Relaxed surfaces of CuCo20Ca2B6 (Fm-3m)

Miller indices refer to the conventional cell with roughly a = 10.6 Å. A slab's termination, or an adsorbate's site, needn't be the most stable one. Unless it was free, the lattice is the bulk crystal's, which may come from another functional.

A (111) slab (12 B, 4 Ca, 40 Co and 2 Cu atoms, net moment 50 μB), relaxed in RPBE with the first 41 atoms held:
58
Lattice="7.6131 0 0 -3.8065 6.5931 0 0 0 26.416" pbc="T T F"
Cu 0 0 6.169
Co 2.539 0.091 6.408
Co 5.074 0.091 6.408
Co 1.348 2.153 6.408
Co 6.265 2.153 6.408
Co 2.616 4.349 6.408
Co 4.997 4.349 6.408
Co 3.807 2.198 7.021
Ca 0 4.395 7.475
B 2.105 1.216 8.053
B 5.508 1.216 8.053
B 3.807 4.162 8.053
Co 0 1.495 8.353
Co -2.512 5.846 8.353
Co 2.512 5.846 8.353
Co 3.807 0.217 8.65
Co 2.091 3.188 8.65
Co 5.522 3.188 8.65
Co 2.115 1.221 10.059
Co 5.498 1.221 10.059
Co 3.807 4.151 10.059
Co 0 2.909 10.374
Co -1.287 5.138 10.374
Co 1.287 5.138 10.374
B 3.807 0.207 10.775
B 2.083 3.193 10.775
B 5.53 3.193 10.775
Ca 0 0 10.922
Co 3.807 2.198 11.44
Co 2.52 0.031 12.476
Co 5.093 0.031 12.476
Co 1.287 2.166 12.476
Co 6.326 2.166 12.476
Cu 0 4.395 12.476
Co 2.574 4.395 12.476
Co 5.039 4.395 12.476
Co 0 0 13.512
Ca 3.807 2.198 14.03
B 0 1.99 14.177
B -2.083 5.598 14.177
B 2.083 5.598 14.177
Co -1.256 3.67 14.648
Co 1.256 3.67 14.648
Co 0 5.846 14.648
Co 1.691 0.976 14.853
Co 5.922 0.976 14.853
Co 3.807 4.641 14.853
Co 0 2.012 16.274
Co -2.064 5.587 16.274
Co 2.064 5.587 16.274
Co 3.807 0.731 16.544
Co 2.536 2.931 16.544
Co 5.077 2.931 16.544
B 1.734 1.001 16.883
B 5.879 1.001 16.883
B 3.807 4.591 16.883
Co 0 0 17.518
Ca 0 4.395 17.757

A (111) slab with H added as an adsorbate (12 B, 4 Ca, 40 Co, 2 Cu and 1 H atoms, net moment 49.9 μB), relaxed in RPBE with the first 40 atoms held:
59
Lattice="7.6131 0 0 -3.8065 6.5931 0 0 0 26.416" pbc="T T F"
Ca 0 4.395 6.17
Co 0 0 6.419
B 1.732 1 7.049
B 5.881 1 7.049
B 3.807 4.593 7.049
Co 3.807 0.722 7.393
Co 2.529 2.936 7.393
Co 5.084 2.936 7.393
Co 0 2.02 7.654
Co -2.057 5.583 7.654
Co 2.057 5.583 7.654
Co 1.694 0.978 9.073
Co 5.919 0.978 9.073
Co 3.807 4.637 9.073
Co -1.287 3.652 9.338
Co 1.287 3.652 9.338
Co 0 5.881 9.338
B 0 1.99 9.739
B -2.083 5.598 9.739
B 2.083 5.598 9.739
Ca 3.807 2.198 9.886
Co 0 0 10.404
Co 2.52 0.031 11.44
Co 5.093 0.031 11.44
Co 1.287 2.166 11.44
Co 6.326 2.166 11.44
Cu 0 4.395 11.44
Co 2.574 4.395 11.44
Co 5.039 4.395 11.44
Co 3.807 2.198 12.476
Ca 0 0 12.994
B 3.807 0.207 13.141
B 2.083 3.193 13.141
B 5.53 3.193 13.141
Co 0 2.909 13.542
Co -1.287 5.138 13.542
Co 1.287 5.138 13.542
Co 2.115 1.221 13.857
Co 5.498 1.221 13.857
Co 3.807 4.151 13.857
Co 3.807 0.215 15.259
Co 2.093 3.185 15.262
Co 5.52 3.185 15.262
Co 0 1.474 15.533
Co -2.507 5.848 15.563
Co 2.507 5.848 15.563
B 2.101 1.226 15.877
B 5.512 1.226 15.877
B 3.807 4.157 15.864
Ca 0 4.379 16.445
Co 3.807 2.19 16.888
Co 2.545 0.095 17.507
Co 5.068 0.095 17.507
Co 1.321 2.166 17.537
Co 6.293 2.166 17.537
Co 2.619 4.35 17.505
Co 4.994 4.35 17.505
Cu 3.807 6.574 17.731
H 0 2.826 18.379
